Relaxed structures: Fm-3m Cs2ZrCl6(111) on P-3m1 SnS2(0001)

1 cell of Cs2ZrCl6(111) on 4 of SnS2(0001), with [01-1] along [11-20]; the film is strained by +0.4% and +0.4% in the plane and +0.0% along its normal. The learned potential PET-MAD placed the film on the substrate, for up to three pairs of terminations. DFT then relaxed up to 6 Å on each side of the interface, with the rest of the substrate held and the rest of the film rigid, and the same atoms of each slab alone.

The interface (24 Cl, 8 Cs, 32 S, 16 Sn and 4 Zr atoms), relaxed in r2SCAN+rVV10:
84
Lattice="7.3279 0 0 -3.6639 6.3461 0 0 0 60.48" pbc="T T F"
S 1.834 1.06 7.929
S 5.498 1.06 7.929
S 0.002 4.234 7.929
S 3.666 4.234 7.929
Sn 0.002 0.003 9.394
Sn 3.666 0.003 9.394
Sn -1.83 3.176 9.394
Sn 1.834 3.176 9.394
S 0 2.118 10.857
S 3.664 2.118 10.857
S -1.832 5.291 10.857
S 1.832 5.291 10.857
S 1.832 1.058 13.854
S 5.496 1.058 13.854
S 0 4.231 13.854
S 3.664 4.231 13.854
Sn 0 0 15.318
Sn 3.664 0 15.318
Sn -1.832 3.173 15.318
Sn 1.832 3.173 15.318
S 0 2.115 16.781
S 3.664 2.115 16.781
S -1.832 5.288 16.781
S 1.832 5.288 16.781
S 1.832 1.058 19.782
S 5.496 1.058 19.782
S 0 4.231 19.782
S 3.664 4.231 19.782
Sn 0 0 21.246
Sn 3.664 0 21.246
Sn -1.832 3.173 21.246
Sn 1.832 3.173 21.246
S 0 2.115 22.709
S 3.664 2.115 22.709
S -1.832 5.288 22.709
S 1.832 5.288 22.709
S 1.833 1.045 25.717
S 5.496 1.053 25.746
S -0.007 4.231 25.715
S 3.672 4.23 25.717
Sn -1.831 3.177 27.197
Sn 1.832 3.169 27.155
Sn -3.656 6.338 27.198
Sn -0.006 6.337 27.197
S 0.012 2.117 28.648
S 3.653 2.118 28.647
S 1.833 5.271 28.648
S -1.832 5.284 28.658
Cl -1.832 3.246 31.771
Cl -3.6 6.308 31.77
Cl -0.064 6.308 31.771
Cs 1.832 3.172 31.853
Zr -1.832 5.288 33.157
Cl 1.83 0.953 34.618
Cl -0.091 4.283 34.619
Cl 3.753 4.282 34.617
Cs 5.495 1.058 34.681
Cl -0.098 2.074 37.704
Cl 3.735 2.059 37.703
Cs -1.839 5.289 37.654
Cl 1.837 5.39 37.702
Zr 5.487 1.06 39.136
Cl 3.749 0.04 40.569
Cl 7.239 0.061 40.569
Cl 5.476 3.075 40.57
Cs 1.824 3.175 40.619
Cs 5.489 1.059 43.611
Cl 1.837 1.159 43.659
Cl 0.071 4.175 43.66
Cl 3.566 4.19 43.661
Zr 1.824 3.175 45.093
Cl 0.085 2.155 46.526
Cl 3.575 2.177 46.526
Cl 1.813 5.191 46.526
Cs -1.84 5.29 46.576
Cs 1.823 3.177 49.567
Cl -1.837 3.282 49.661
Cl -3.579 6.289 49.659
Cl -0.104 6.288 49.661
Zr -1.842 5.289 51.124
Cs 5.492 1.064 52.449
Cl 1.821 0.978 52.513
Cl -0.081 4.275 52.519
Cl 3.724 4.268 52.512

The strained slab of Fm-3m Cs2ZrCl6(111) alone (24 Cl, 8 Cs and 4 Zr atoms), relaxed in r2SCAN+rVV10:
36
Lattice="7.3279 0 0 -3.6639 6.3461 0 0 0 34.56" pbc="T T F"
Cs 1.822 3.185 6.944
Cl -1.852 3.262 6.877
Cl -3.616 6.315 6.881
Cl -0.086 6.314 6.883
Zr -1.853 5.297 8.272
Cl 1.81 0.955 9.737
Cl -0.122 4.292 9.738
Cl 3.737 4.291 9.733
Cs 5.478 1.069 9.822
Cs -1.858 5.296 12.817
Cl -0.116 2.081 12.868
Cl 3.716 2.066 12.867
Cl 1.818 5.397 12.866
Zr 5.469 1.066 14.3
Cl 3.73 0.047 15.733
Cl 7.22 0.068 15.733
Cl 5.458 3.082 15.733
Cs 1.806 3.181 15.783
Cs 5.47 1.065 18.774
Cl 1.818 1.166 18.823
Cl 0.052 4.181 18.824
Cl 3.548 4.196 18.825
Zr 1.805 3.181 20.256
Cl 0.066 2.162 21.689
Cl 3.556 2.183 21.69
Cl 1.794 5.197 21.69
Cs -1.858 5.296 21.739
Cs 1.804 3.183 24.731
Cl -1.856 3.288 24.825
Cl -3.598 6.296 24.823
Cl -0.123 6.295 24.824
Zr -1.861 5.296 26.287
Cs 5.473 1.07 27.612
Cl 1.802 0.985 27.676
Cl -0.099 4.281 27.683
Cl 3.705 4.274 27.675
